Relaxed structures: amorphous SiO2/HfO2 with an oxide layer of 75% Yb and 25% B

Each slab has the added oxide between SiO2 below and HfO2 above. Learned potentials melted, quenched and relaxed it. DFT then relaxed only its middle, for up to 12 steps.

A slab (B2Hf24O108Si24Yb6), relaxed in r2SCAN:
164
Lattice="10.5 0 0 0 10.5 0 0 0 30" pbc="T T F"
O 4.485 0.013 5.272
O 4.401 7.62 5.334
O 4.502 2.638 5.818
O 2.312 8.982 5.912
Si 3.951 9.093 5.87
O 3.802 5.15 6.014
Si 5.057 1.201 6.269
O 6.688 1.162 6.434
O 2.048 3.235 6.646
Si 4.222 6.594 6.615
Si 3.596 3.694 6.662
O 0.42 6.954 7.049
Si 1.615 8.083 7.121
O 8.996 0.065 7.321
O 10.227 4.294 7.271
O 4.698 9.013 7.334
O 5.656 6.439 7.357
O 8.428 6.353 7.547
O 2.917 7.122 7.53
Si 7.608 0.792 7.75
Si 0.862 3.185 7.746
O 4.47 0.941 7.786
Si 9.959 5.845 7.788
O 0.477 1.61 7.929
O 0.916 9.347 7.922
Si 10.395 0.1 8.183
O 4.059 3.789 8.21
Si 6.963 6.134 8.249
O 6.933 4.547 8.54
Si 5.059 10.08 8.482
O 8.03 2.126 8.621
O 6.671 10.283 8.649
O 1.39 3.783 9.173
Si 7.125 3.218 9.402
O 10.257 5.843 9.377
O 7.073 6.972 9.619
O 9.971 10.462 9.75
O 5.671 2.648 9.797
Si 4.237 3.422 9.784
O 4.898 9.693 10.085
Si 0.662 4.803 10.251
O 3.24 2.342 10.493
O 4.219 4.852 10.64
O 7.831 3.529 10.77
O 7.549 10.425 10.925
O 1.791 5.647 11
O 9.034 8.298 10.992
Si 9.11 9.943 11.007
Si 7.79 7.24 11.054
Si 6.12 9.664 11.221
O 10.21 4.198 11.39
Si 3.231 5.637 11.685
O 6.546 8.113 11.74
O 8.17 5.888 11.846
Si 8.673 4.298 11.902
Si 3.272 2.202 12.135
O 3.496 7.163 12.188
O 9.743 0.101 12.343
O 4.7 2.818 12.58
O 5.749 10.285 12.643
O 3.087 0.669 12.677
O 2.026 3.036 12.755
O 8.326 3.435 13.184
O 3.254 4.995 13.215
Yb 6.378 1.858 13.349
B 2.334 3.934 13.819
Si 3.567 7.351 13.844
Si 9.579 0.555 13.906
O 3.85 8.965 13.966
Si 3.583 0.087 14.104
Yb 6.313 8.596 14.08
O 5.038 6.688 14.246
O 8.361 8.293 14.162
O 8.051 0.897 14.312
O 10.418 1.791 14.497
O 1.21 4.45 14.542
O 4.894 0.845 14.725
Hf 4.825 4.56 14.737
B 9.549 8.479 14.724
O 10.152 9.77 14.768
O 3.226 3.322 14.877
O 6.37 3.413 14.873
O 2.395 6.978 14.896
O 9.23 5.157 15.244
O 2.513 0.266 15.342
Yb 8.649 3.009 15.303
O 10.39 7.632 15.38
Hf 0.87 5.909 15.822
Yb 1.488 2.357 15.894
O 5.701 9.14 16.01
O 7.152 6.655 16.392
Si 8.361 5.615 16.527
Yb 1.156 9.307 16.471
O 4.535 5.059 16.588
Yb 4.69 0.535 16.85
O 10.187 3.044 16.887
O 7.885 4.242 17.285
O 1.69 4.661 17.362
O 9.678 6.084 17.444
O 0.842 0.836 17.532
O 7.984 1.346 17.509
Hf 6.042 7.952 17.493
O 3.03 2.163 17.617
O 5.455 2.458 17.553
O 9.845 9.256 17.706
O 1.439 7.529 17.754
Hf 4.05 3.911 18.042
O 2.879 9.828 17.985
Hf 9.553 0.614 18.441
O 5.617 9.848 18.429
Hf 0.094 4.12 18.481
Hf 7.095 2.845 18.567
O 4.416 7.323 18.591
O 7.622 8.094 18.659
Hf 9.644 7.594 18.871
Hf 2.291 0.979 19.091
O 5.787 4.537 19.194
Hf 2.567 8.236 19.27
O 9.186 2.587 19.549
O 3.372 4.847 19.811
O 10.098 5.579 19.78
O 1.195 3.145 19.914
O 6.415 1.58 20.028
Hf 6.726 9.815 19.999
O 8.724 10.057 20.049
O 0.637 8.285 20.119
O 0.601 0.609 20.172
Hf 4.902 6.164 20.184
O 3.595 2.08 20.459
O 2.957 10.009 20.49
O 6.072 8.055 20.807
O 8.818 7.385 20.908
O 3.261 7.251 21.074
Hf 10.28 2.126 21.291
Hf 2.567 3.807 21.395
Hf 5.257 2.003 21.674
Hf 9.888 9.084 21.684
O 5.953 5.736 21.826
Hf 9.997 5.69 21.765
O 6.057 0.014 21.859
O 1.512 5.384 22.004
Hf 2.416 0.293 22.239
O 9.605 3.718 22.285
Hf 7.278 7.336 22.32
O 9.564 0.55 22.381
O 1.663 2.221 22.411
O 4.297 3.845 22.513
O 1.13 9.348 22.542
O 7.085 2.425 22.577
O 0.043 7.259 22.79
Hf 2.135 7.417 22.794
O 8.22 9.015 22.938
O 8.341 5.758 23.026
O 4.132 1.036 23.063
Hf 7.853 0.674 23.497
Hf 4.939 5.558 23.536
O 3.252 9.149 23.494
Hf 5.171 9.601 23.476
O 5.737 7.629 23.646
Hf 7.978 3.801 23.711
O 3.185 6.29 24.038
O 6.324 4.559 24.51
O 8.576 2.145 24.616
O 6.411 10.482 24.667

A slab (B2Hf24O108Si24Yb6), relaxed in r2SCAN:
164
Lattice="10.5 0 0 0 10.5 0 0 0 29" pbc="T T F"
O 0.985 2.749 5.38
O 1.237 5.369 5.507
O 4.037 5.784 5.578
O 2.299 7.861 5.732
O 2.121 0.061 5.754
O 10.129 0.573 5.755
O 9.185 4.072 5.963
Si 1.067 1.28 6.09
O 7.373 2.01 6.142
Si 0.334 4.105 6.078
O 6.572 4.59 6.066
Si 2.515 6.272 6.055
O 6.233 7.219 6.126
O 8.583 8.67 6.06
Si 5.492 5.781 6.392
Si 7.741 3.559 6.594
Si 1.964 9.177 6.629
O 6.373 9.893 6.599
Si 9.562 9.841 6.668
Si 7.108 8.425 6.759
Si 7.122 0.737 7.157
O 0.416 9.106 7.179
O 8.574 0.166 7.685
O 1.441 1.63 7.659
O 0.587 4.054 7.678
O 2.531 6.176 7.673
O 5.068 5.57 7.952
O 2.905 9.26 7.956
O 7.752 3.458 8.25
O 3.155 3.699 8.223
O 7.347 8.009 8.318
O 6.284 1.317 8.414
Si 1.657 3.068 8.395
Si 3.575 5.255 8.507
Si 6.962 2.53 9.324
Si 2.542 9.516 9.516
Si 7.835 8.193 9.847
O 3.223 0.464 9.906
O 0.972 9.697 9.89
O 1.53 2.595 9.964
O 8.881 9.428 10.017
O 5.887 3.463 10.127
O 3.439 5.624 10.051
O 8.687 6.865 10.302
O 3.047 8.222 10.326
O 0.961 6.471 10.361
O 7.937 1.901 10.475
Si 2.652 1.725 10.746
Si 2.526 6.739 10.832
O 6.527 8.541 10.772
Si 10.223 9.546 10.907
Si 10.076 6.695 11.189
O 3.719 2.752 11.321
Si 5.237 3.16 11.595
O 10.198 0.366 11.842
O 10.281 8.204 11.844
Si 7.58 1.5 12.032
O 2.204 0.908 12.186
O 6.03 1.923 12.22
O 9.833 5.506 12.238
Si 6.228 9.36 12.16
O 4.739 10.075 12.22
O 7.463 10.412 12.33
O 2.773 6.593 12.374
O 0.534 2.789 12.699
O 5.348 4.257 12.763
Si 0.605 1.216 12.884
O 8.503 2.26 13.106
Si 3.447 10.488 13.126
Hf 9.578 3.952 13.443
O 6.268 8.336 13.39
O 2.566 9.212 13.514
Yb 3.762 7.342 14.007
O 7.67 4.904 14.074
Si 6.04 4.655 14.179
O 5.571 6.188 14.34
O 0.41 0.644 14.389
O 3.554 0.871 14.45
Hf 7.483 7.117 14.47
O 8.844 8.888 14.62
O 9.621 6.745 14.755
B 9.868 8.078 15.022
O 2.805 5.776 15.132
O 10.43 3.976 15.18
O 7.172 1.635 15.424
Yb 8.901 0.36 15.507
O 5.651 3.904 15.578
Yb 2.122 10.223 15.581
Yb 0.854 5.834 15.779
O 0.467 8.435 15.799
O 3.603 8.608 15.79
B 6.458 0.815 16.268
O 7.005 7.315 16.253
O 6.885 10.027 16.344
Yb 3.789 4.591 16.519
Yb 7.269 3.173 17.121
O 1.435 1.5 17.207
O 1.7 4.387 17.25
O 5.707 1.449 17.265
O 9.038 1.793 17.323
O 4.748 6.341 17.304
O 9.035 4.429 17.37
O 9.168 9.682 17.43
O 1.786 6.933 17.579
Hf 3.707 8.067 17.632
Hf 0.144 3.159 17.659
O 9.122 7.201 17.78
Hf 7.391 8.506 17.773
O 2.195 9.52 17.868
Hf 0.28 8.41 18.061
O 5.205 9.199 18.289
O 6.921 4.603 18.739
O 3.725 4.527 18.877
Hf 8.971 0.589 19.046
Hf 1.831 0.677 18.998
Hf 8.817 5.645 18.986
Hf 5.617 0.525 19.096
Hf 1.905 5.587 19.109
Hf 5.335 5.719 19.138
O 0.145 4.565 19.249
O 7.382 9.885 19.297
O 3.717 1.322 19.446
O 7.093 7.082 19.416
O 0.19 9.923 19.393
O 7.23 1.857 19.494
O 0.195 1.968 19.459
O 0.306 7.098 19.612
O 3.625 7.081 19.574
O 1.936 0.652 21.175
O 5.445 0.656 21.173
O 8.946 0.655 21.169
O 1.933 5.904 21.177
O 5.443 5.909 21.173
O 8.94 5.909 21.18
O 1.938 3.176 21.375
O 5.441 3.18 21.365
O 8.939 3.183 21.367
O 1.948 8.429 21.372
O 5.448 8.432 21.364
O 8.951 8.43 21.372
Hf 0.187 2.062 21.658
Hf 3.691 2.065 21.661
Hf 7.192 2.064 21.654
Hf 0.197 7.313 21.666
Hf 3.697 7.316 21.659
Hf 7.197 7.316 21.66
Hf 1.939 4.648 22.761
Hf 5.442 4.65 22.755
Hf 8.94 4.649 22.76
Hf 1.949 9.898 22.761
Hf 5.45 9.898 22.756
Hf 8.95 9.901 22.756
O 0.192 0.687 23.13
O 3.694 0.689 23.129
O 7.201 0.689 23.124
O 0.191 5.937 23.137
O 3.69 5.94 23.127
O 7.188 5.941 23.132
O 0.185 3.496 23.187
O 3.693 3.5 23.186
O 7.189 3.499 23.183
O 0.202 8.745 23.193
O 3.704 8.748 23.187
O 7.197 8.748 23.185

A slab (B2Hf24O108Si24Yb6), relaxed in r2SCAN:
164
Lattice="10.5 0 0 0 10.5 0 0 0 29" pbc="T T F"
O 5.09 1.649 5.321
O 2.459 2.173 5.336
O 3.092 10.142 5.303
O 7.808 2.2 5.585
O 2.63 7.328 5.61
Si 3.602 1.123 5.806
O 6.095 4.151 5.847
O 10.441 2.784 5.9
Si 6.279 2.517 6.037
O 2.141 4.635 5.994
O 9.418 0.23 6.064
O 0.182 6.115 6.056
Si 1.507 3.139 6.233
Si 3.26 8.761 6.153
Si 9.194 1.832 6.362
Si 1.749 6.162 6.386
O 4.846 8.746 6.377
O 8.343 5.433 6.493
O 9.32 8.074 6.62
Si 6.777 5.261 6.837
O 6.265 6.781 6.793
O 7.219 9.412 6.915
Si 9.443 6.507 6.992
Si 8.832 9.543 7.016
Si 6.088 8.315 7.283
O 3.617 1.126 7.437
O 6.202 2.205 7.636
O 2.619 8.9 7.631
O 1.699 2.822 7.828
O 8.988 1.961 7.987
O 1.749 6.509 7.994
O 6.53 4.688 8.337
Si 3.077 2.262 8.464
O 9.324 9.931 8.515
O 4.138 3.494 8.564
O 9.465 6.393 8.623
Si 5.746 3.326 8.714
Si 2.61 7.685 8.706
O 5.972 8.357 8.916
O 3.969 6.852 9.019
Si 9.015 0.892 9.189
O 7.572 0.928 9.923
Si 5.232 7.259 9.931
O 3.105 1.749 10.022
O 0.362 4.794 10.043
O 1.996 8.23 10.079
Si 9.718 5.949 10.161
O 10.115 1.257 10.339
O 6.156 3.181 10.259
O 5.715 5.839 10.509
O 10.305 7.201 11.032
B 0.562 4.047 11.148
O 8.527 5.309 11.052
Si 5.722 4.407 11.284
O 4.884 8.091 11.266
Si 3.171 2.631 11.407
O 1.805 3.516 11.351
Si 1.019 8.196 11.367
Si 7.491 1.221 11.522
O 0.49 9.721 11.621
O 4.247 3.829 11.684
Si 10.084 0.56 11.832
O 6.003 0.852 12.041
O 8.121 2.614 11.98
O 8.554 0.136 12.165
O 10.2 3.889 12.191
Si 8.41 4.204 12.347
O 6.715 4.551 12.517
O 2.993 1.762 12.757
O 1.825 8.075 12.757
Si 4.741 8.222 12.851
O 0.359 1.262 13.043
O 4.017 9.763 12.965
Si 5.46 0.054 13.319
Yb 1.951 10.273 13.439
O 6.128 8.983 13.488
Yb 1.391 3.203 13.62
O 4.294 7.053 13.812
O 8.709 4.47 13.999
O 1.355 5.26 14.115
O 5.588 0.763 14.699
Yb 2.116 7.148 14.792
B 7.85 4.452 15.125
O 6.676 3.787 15.174
O 1.951 9.511 15.335
Yb 5.02 5.343 15.497
O 1.107 2.945 15.625
O 6.588 6.8 15.681
Hf 6.119 8.69 15.71
O 3.905 3.409 15.756
Yb 0.013 4.893 15.771
O 7.735 9.659 16.116
Yb 5.657 2.18 16.216
O 8.408 5.066 16.222
O 3.415 6.385 16.325
O 4.381 9.343 16.312
O 0.808 6.678 16.392
Hf 2.479 2.939 17.148
Hf 2.73 9.915 17.253
O 5.89 5.004 17.535
O 1.562 1.091 17.641
O 4.063 1.627 17.672
O 0.966 4.471 17.683
Hf 7.504 6.311 17.746
O 6.64 0.998 17.799
O 6.314 8.203 17.793
Hf 2.203 6.213 17.921
O 1.772 8.338 18.009
Hf 7.787 9.752 18.074
O 8.846 7.891 18.293
O 3.315 4.358 18.372
O 8.723 5.307 18.848
O 9.546 10.206 18.789
O 9.45 2.605 18.951
O 4.004 9.838 18.995
Hf 5.266 1.06 19.227
O 3.814 6.688 19.194
Hf 0.12 8.345 19.24
Hf 0.312 1.225 19.278
Hf 10.287 4.332 19.349
Hf 5.01 4.813 19.299
Hf 5.064 8.185 19.392
O 5.818 2.965 19.711
O 0.919 6.42 19.658
O 6.372 6.431 19.738
O 6.507 9.881 19.811
O 1.359 2.896 19.85
O 1.222 9.932 19.901
O 5.233 1.173 21.431
O 10.483 1.178 21.419
O 5.228 4.668 21.433
O 10.478 4.674 21.42
O 5.23 8.164 21.433
O 10.48 8.175 21.421
O 2.512 1.173 21.615
O 7.761 1.171 21.625
O 2.508 4.677 21.617
O 7.755 4.668 21.633
O 2.51 8.175 21.617
O 7.758 8.17 21.628
Hf 1.395 2.924 21.898
Hf 6.644 2.918 21.92
Hf 1.394 6.425 21.901
Hf 6.644 6.419 21.919
Hf 1.395 9.925 21.901
Hf 6.647 9.92 21.915
Hf 3.978 1.171 23.012
Hf 9.236 1.172 23.01
Hf 3.977 4.672 23.013
Hf 9.236 4.669 23.012
Hf 3.977 8.171 23.013
Hf 9.234 8.171 23.011
O 0.031 2.924 23.377
O 2.832 2.924 23.428
O 5.274 2.918 23.392
O 8.088 2.918 23.445
O 0.03 6.422 23.378
O 2.831 6.425 23.433
O 5.275 6.417 23.392
O 8.09 6.422 23.441
O 0.029 9.927 23.376
O 2.831 9.923 23.436
O 5.273 9.921 23.382
O 8.088 9.923 23.441

A slab (B2Hf24O108Si24Yb6), relaxed in r2SCAN:
164
Lattice="10.5 0 0 0 10.5 0 0 0 29" pbc="T T F"
O 4.387 8.602 5.201
O 2.157 7.042 5.341
O 7.006 9.18 5.367
O 1.742 9.541 5.42
O 4.971 0.527 5.612
O 9.665 8.575 5.629
Si 2.89 8.423 5.777
Si 5.517 9.542 5.918
O 10.315 5.756 6.021
O 10.125 0.453 6.149
O 5.868 2.868 6.056
O 2.182 4.626 6.081
O 7.888 6.806 6.125
O 8.047 4.34 6.226
Si 8.16 8.385 6.2
Si 0.329 9.527 6.239
Si 1.388 6 6.319
O 3.144 2.26 6.364
Si 4.702 1.822 6.523
O 0.4 2.81 6.54
Si 8.85 5.644 6.69
Si 1.938 3.24 6.844
Si 7.188 3.207 6.948
Si 9.874 1.693 7.121
O 8.286 2.009 7.103
O 3.113 8.473 7.394
O 5.635 9.435 7.531
O 8.072 8.752 7.794
O 0.643 9.047 7.777
O 1.496 6.551 7.85
O 4.987 1.571 8.115
O 8.966 5.626 8.313
Si 1.843 8.073 8.318
O 1.97 3.516 8.429
O 6.578 3.609 8.417
O 10.328 1.296 8.606
Si 6.776 9.222 8.658
Si 5.443 2.712 9.195
O 6.401 7.713 9.341
O 9.668 3.671 9.679
O 4.166 3.537 9.777
Si 2.593 3.846 9.847
Si 9.337 5.304 9.858
O 2.012 8.003 9.907
O 7.086 10.155 9.914
Si 0.017 2.31 9.986
O 2.387 5.366 10.272
O 10.492 6.361 10.288
O 6.041 1.991 10.476
O 1.539 2.82 10.647
O 7.971 5.749 10.721
Si 1.516 6.663 10.707
Si 6.664 6.909 10.736
O 10.082 1.551 11.349
O 5.511 5.994 11.329
Si 7.234 9.751 11.516
O 6.979 8.176 11.744
Si 5.687 1.766 12.044
O 8.732 10.007 12.021
O 10.025 4.439 12.114
O 6.3 0.291 12.345
O 1.804 6.986 12.27
O 4.099 1.714 12.383
Si 9.545 0.72 12.673
O 6.234 3.156 12.695
Yb 8.117 4.333 12.707
O 2.99 4.663 12.756
Yb 1.153 3.482 12.93
Yb 5.105 4.959 13.085
O 8.563 1.859 13.437
Si 2.375 6.027 13.442
B 3.496 1.417 13.607
O 0.069 0.256 13.771
O 2.218 1.786 13.801
O 7.087 5.825 13.789
O 3.674 6.637 14.254
O 1.235 5.436 14.377
O 4.25 0.821 14.58
O 10.423 3.094 14.713
Si 8.916 2.474 14.941
O 7.931 3.736 15.066
O 5.057 4.699 15.318
Yb 0.974 1.118 15.492
Hf 7.281 5.54 15.733
Si 4.279 6.071 15.722
B 4.066 0.78 15.965
O 9.168 1.55 16.212
Yb 0.655 4.641 16.231
O 9.141 6.161 16.2
O 5.603 6.925 16.17
O 1.888 2.933 16.417
O 2.837 0.58 16.561
O 5.183 0.949 16.709
O 3.049 6.063 16.786
O 0.449 0.717 17.931
O 7.396 5.781 17.919
O 0.529 5.856 18.044
O 7.464 3.135 18.08
O 0.198 3.291 18.131
O 0.49 8.349 18.055
O 7.653 8.369 18.096
O 7.529 0.616 18.236
Hf 2.105 2.012 18.175
Hf 9.193 6.984 18.164
O 3.869 8.269 18.196
Hf 5.867 1.812 18.317
O 4.007 2.853 18.281
Yb 5.816 7.26 18.295
Hf 9.182 1.783 18.38
Hf 2.155 7.15 18.373
O 2.389 0.319 19.474
O 5.475 5.518 19.495
Hf 0.507 9.748 19.537
O 5.475 0.352 19.607
Hf 7.395 4.474 19.571
O 2.419 5.584 19.616
Hf 7.58 9.669 19.634
Hf 3.972 4.259 19.717
Hf 0.398 4.518 19.672
O 9.149 5.636 19.709
Hf 3.951 9.597 19.71
O 9.337 0.365 19.861
O 2.077 3.088 20.038
O 5.786 3.078 20.127
O 9.16 3.111 20.101
O 2.14 8.317 20.118
O 5.79 8.398 20.132
O 9.267 8.354 20.06
O 0.457 4.254 21.749
O 7.46 4.251 21.75
O 0.466 9.505 21.745
O 3.965 9.5 21.746
O 7.459 9.503 21.748
O 3.958 4.255 21.751
O 0.458 1.729 21.943
O 3.961 1.726 21.936
O 7.456 1.726 21.941
O 0.455 6.977 21.944
O 3.959 6.975 21.947
O 7.463 6.973 21.938
Hf 2.209 2.844 22.229
Hf 5.708 2.846 22.231
Hf 9.207 2.844 22.231
Hf 2.208 8.091 22.229
Hf 5.712 8.091 22.23
Hf 9.208 8.093 22.229
Hf 0.46 0.256 23.329
Hf 3.961 0.256 23.328
Hf 7.458 0.258 23.332
Hf 0.454 5.506 23.334
Hf 3.956 5.505 23.336
Hf 7.459 5.507 23.333
O 2.206 4.21 23.705
O 5.705 4.213 23.706
O 9.206 4.213 23.705
O 2.213 9.46 23.7
O 5.712 9.463 23.702
O 9.213 9.466 23.697
O 2.213 1.402 23.753
O 5.706 1.407 23.759
O 9.207 1.406 23.758
O 2.202 6.652 23.759
O 5.711 6.655 23.757
O 9.205 6.658 23.764

A slab (B2Hf24O108Si24Yb6), relaxed in r2SCAN:
164
Lattice="10.5 0 0 0 10.5 0 0 0 29" pbc="T T F"
O 1.002 2.716 5.488
O 2.278 7.878 5.51
O 2.104 0.169 5.551
O 9.487 4.816 5.605
O 1.642 5.239 5.617
O 3.65 2.209 5.753
O 10.461 9.365 5.813
Si 0.465 4.179 6.03
Si 2.14 1.703 6.103
Si 1.547 9.244 6.092
O 4.192 6.049 6.195
Si 2.596 6.413 6.215
O 9.032 7.354 6.196
O 7.857 9.764 6.159
O 6.905 5.936 6.253
O 5.622 3.816 6.352
O 6.033 1.217 6.525
Si 8.516 5.862 6.466
Si 9.152 8.893 6.624
Si 4.952 2.414 6.701
Si 5.515 5.344 6.868
Si 6.982 0.121 7.227
O 0.287 3.91 7.62
O 2.01 1.713 7.739
O 1.738 9.137 7.695
O 2.138 6.531 7.77
O 8.753 5.523 8.03
O 6.092 9.52 8.057
O 8.085 0.843 8.211
O 4.447 2.524 8.251
O 9.304 9.105 8.259
O 5.449 5.414 8.504
O 3.814 0.083 8.619
Si 2.284 7.912 8.592
Si 9.769 4.477 8.721
Si 3.244 1.565 8.781
O 3.886 8.082 8.841
Si 4.805 9.402 9.028
O 9.149 3.078 9.373
Si 8.825 1.434 9.515
O 10.146 0.449 9.734
O 1.122 8.252 9.723
Si 10.222 9.27 9.677
O 0.166 5.352 9.788
O 3.089 5.137 9.882
Si 4.728 5.412 9.977
O 2.939 1.885 10.291
O 5.358 9.267 10.525
Si 1.604 5.099 10.569
O 7.749 1.204 10.7
O 5.518 4.25 10.82
O 4.877 6.715 10.929
O 7.396 7.526 10.928
O 9.765 8.838 11.194
O 1.349 3.674 11.258
Si 5.902 7.949 11.321
Si 2.129 2.287 11.618
O 1.534 6.222 11.761
Yb 8.999 6.861 11.963
O 1.113 1.184 12.051
Si 6.328 4.223 12.221
Si 7.299 1.243 12.271
O 7.017 2.822 12.54
O 5.861 0.523 12.589
O 7.431 5.343 12.609
O 3.241 2.744 12.732
O 5.795 8.39 12.91
B 1.525 5.602 12.998
Yb 10.373 10.381 12.986
O 8.495 0.66 13.144
O 5.218 4.426 13.476
O 0.251 5.385 13.481
Si 5.208 9.86 13.53
O 2.685 5.215 13.592
Si 3.673 3.927 13.735
O 3.595 9.742 13.666
O 8.781 7.58 13.94
O 0.882 8.536 14.013
B 10.402 4.38 14.406
O 1.242 0.619 14.656
O 0.805 3.465 14.812
O 9.129 4.294 14.839
Yb 7.058 5.09 14.92
Si 10.073 8.089 14.88
O 5.806 9.985 15.044
O 3.622 3.33 15.229
Hf 2.349 9.55 15.226
Yb 7.239 8.573 15.425
O 9.382 9.524 15.353
O 5.99 6.821 15.507
Hf 1.905 2.119 15.744
O 10.394 6.899 15.888
O 6.965 3.254 15.97
O 3.325 0.672 16.216
Hf 8.843 3.262 16.701
O 3.562 8.492 16.7
O 1.036 9.171 16.855
Yb 4.894 3.016 16.976
O 8.062 5.295 16.992
O 8.56 1.299 17.061
O 0.624 1.452 17.156
Hf 4.806 6.853 17.236
O 5.868 1.214 17.331
O 5.449 4.981 17.311
O 6.076 8.578 17.31
O 0.093 4.606 17.4
O 8.707 8.314 17.377
Hf 9.795 10.213 17.393
Hf 4.694 10.142 17.453
Hf 9.608 6.423 17.658
O 2.742 3.005 17.77
O 2.981 6.242 18.042
O 8.208 3.279 18.644
Hf 1.64 4.756 18.647
Yb 2.016 8.399 18.576
Hf 1.781 1.375 18.834
Hf 7.224 1.401 18.778
Hf 6.921 4.92 18.767
O 3.165 10.33 18.754
Hf 7.316 8.439 18.907
O 8.375 10.202 18.976
O 0.573 6.62 19.11
O 5.686 6.781 19.13
O 5.755 3.14 19.2
O 8.22 6.563 19.175
O 0.521 10.219 19.173
O 5.827 10.111 19.275
O 0.746 3.076 19.384
O 1.687 1.408 20.88
O 6.934 1.403 20.868
O 1.69 4.905 20.886
O 6.937 4.91 20.87
O 1.687 8.4 20.879
O 6.936 8.402 20.874
O 4.407 1.396 21.068
O 9.663 1.406 21.069
O 4.413 4.899 21.077
O 9.664 4.903 21.074
O 4.411 8.397 21.074
O 9.662 8.404 21.068
Hf 5.524 3.148 21.352
Hf 0.281 3.154 21.368
Hf 5.53 6.649 21.362
Hf 0.281 6.653 21.365
Hf 5.525 10.149 21.357
Hf 0.279 10.153 21.359
Hf 2.943 1.395 22.465
Hf 8.19 1.403 22.453
Hf 2.946 4.896 22.47
Hf 8.191 4.903 22.456
Hf 2.943 8.395 22.465
Hf 8.194 8.403 22.456
O 1.651 3.148 22.843
O 6.899 3.155 22.819
O 1.651 6.655 22.842
O 6.901 6.654 22.835
O 1.651 10.152 22.831
O 6.899 10.159 22.826
O 4.095 3.143 22.887
O 9.339 3.152 22.889
O 4.095 6.645 22.892
O 9.34 6.655 22.883
O 4.094 10.145 22.89
O 9.34 10.153 22.882

A slab (B2Hf24O108Si24Yb6), relaxed in r2SCAN:
164
Lattice="10.5 0 0 0 10.5 0 0 0 29" pbc="T T F"
O 3.56 4.599 5.256
O 1.228 3.155 5.459
O 6.222 5.467 5.51
O 5.62 2.829 5.583
O 1.014 5.761 5.609
O 0.452 0.403 5.854
Si 5.069 4.354 5.903
Si 2.032 4.522 5.908
O 8.871 6.285 5.924
O 6.392 0.08 5.967
O 6.923 8.059 6.032
O 0.21 8.219 6.114
Si 7.275 6.494 6.265
Si 0.953 1.858 6.42
Si 10.4 6.647 6.41
Si 6.131 1.59 6.535
Si 7.186 9.444 6.846
Si 10.399 9.663 6.787
O 2.431 1.623 7.03
O 8.786 9.761 6.957
O 7.603 1.926 7.094
O 10.278 2.245 7.474
O 4.848 4.446 7.51
O 2.263 4.556 7.52
O 5.017 1.381 7.688
O 8.531 4.134 7.849
O 7.056 6.276 7.857
Si 8.781 2.547 7.981
O 0.083 6.417 8.02
Si 3.51 1.493 8.222
O 0.661 9.747 8.232
O 6.623 9.384 8.381
Si 3.548 4.322 8.479
Si 7.683 5.137 8.788
O 3.064 0.186 9.031
O 3.448 2.837 9.126
O 3.593 5.543 9.498
Si 10.381 5.75 9.521
Si 1.514 10.378 9.452
O 8.935 2.228 9.587
O 0.34 4.129 9.676
O 6.689 4.323 9.798
O 8.781 5.779 9.797
O 5.57 7.4 9.844
O 0.91 1.351 9.89
Si 6.229 8.93 9.89
Si 10.425 2.63 10.162
Si 4.454 6.466 10.519
O 5.152 9.959 10.486
O 0.577 6.622 10.682
O 1.652 9.351 10.67
O 7.548 8.94 10.781
Si 6.168 4.165 11.34
O 3.426 7.411 11.283
O 5.083 5.347 11.532
O 5.856 2.603 11.665
O 10.353 2.594 11.821
Si 2.502 8.587 11.831
Yb 4.567 0.715 11.934
O 2.663 2.297 12.064
Si 0.257 6.844 12.31
Si 1.103 1.915 12.624
O 7.24 4.479 12.591
O 9.438 7.642 12.623
Yb 7.798 8.812 12.781
O 3.301 9.629 12.777
O 1.47 7.884 12.886
O 0.338 5.402 12.979
O 0.967 0.443 13.091
Yb 7.514 1.917 13.138
O 6.169 0.266 13.235
O 6.794 7.09 13.52
O 8.77 0.11 13.576
Si 3.078 2.817 13.628
O 3.908 4.169 13.717
Si 7.004 5.581 13.847
O 1.449 2.876 14.001
O 3.775 1.511 14.224
Yb 10.231 4.219 14.507
Yb 2.033 9.893 14.564
O 9.135 2.235 14.789
B 4.445 4.681 14.889
O 5.788 5.053 14.878
O 8.195 5.054 14.871
O 6.515 2.454 14.962
Si 9.155 0.584 15.091
Yb 5.519 0.554 15.292
O 0.062 10.478 15.734
O 3.755 9.963 15.846
O 7.741 0.12 15.917
O 3.73 4.717 16.003
O 0.494 5.225 16.039
Hf 7.28 3.769 16.202
O 8.919 3.495 17.291
O 5.323 1.274 17.46
O 1.99 8.961 17.573
O 2.089 1.043 17.722
O 5.914 3.915 17.672
O 5.452 6.643 17.657
O 9.149 8.966 17.657
O 5.715 9.341 17.73
Hf 3.764 10.207 17.829
O 9.216 0.975 17.875
Hf 0.265 5.194 17.89
Hf 4.105 5.267 17.895
Hf 0.374 10.236 17.933
O 2.164 6.052 17.953
Hf 7.526 10.247 17.981
O 8.83 5.947 18.192
O 0.565 3.525 18.907
O 3.701 3.573 18.999
Hf 5.495 2.431 19.061
Hf 9.19 2.497 19.109
B 7.928 5.33 19.093
Hf 2.115 7.665 19.209
Hf 5.59 7.839 19.192
Hf 2.148 2.276 19.276
Hf 9.156 7.798 19.287
O 3.805 8.861 19.349
O 7.281 1.321 19.478
O 7.835 4.056 19.503
O 0.375 8.904 19.499
O 7.438 8.897 19.527
O 0.4 1.127 19.713
O 3.904 1.11 19.664
O 0.332 6.419 19.672
O 3.941 6.386 19.735
O 7.261 6.356 19.749
O 2.118 2.327 21.35
O 5.621 2.331 21.347
O 2.134 7.577 21.343
O 5.628 7.58 21.343
O 9.12 7.581 21.349
O 9.112 2.334 21.351
O 2.127 5.049 21.542
O 5.627 5.052 21.545
O 2.123 10.301 21.539
O 5.627 10.305 21.538
O 9.125 10.304 21.541
O 9.126 5.055 21.553
Hf 0.374 0.917 21.832
Hf 3.875 0.919 21.827
Hf 7.375 0.923 21.83
Hf 0.379 6.165 21.832
Hf 3.878 6.168 21.829
Hf 7.375 6.171 21.835
Hf 2.124 3.581 22.935
Hf 5.623 3.581 22.935
Hf 9.122 3.582 22.939
Hf 2.129 8.83 22.928
Hf 5.628 8.833 22.927
Hf 9.126 8.834 22.933
O 0.368 2.285 23.305
O 3.873 2.288 23.302
O 7.368 2.289 23.308
O 0.383 7.536 23.299
O 3.882 7.538 23.3
O 7.372 7.54 23.307
O 0.378 4.727 23.365
O 3.873 4.731 23.36
O 7.373 4.732 23.364
O 0.376 9.976 23.358
O 3.876 9.98 23.352
O 7.378 9.983 23.355
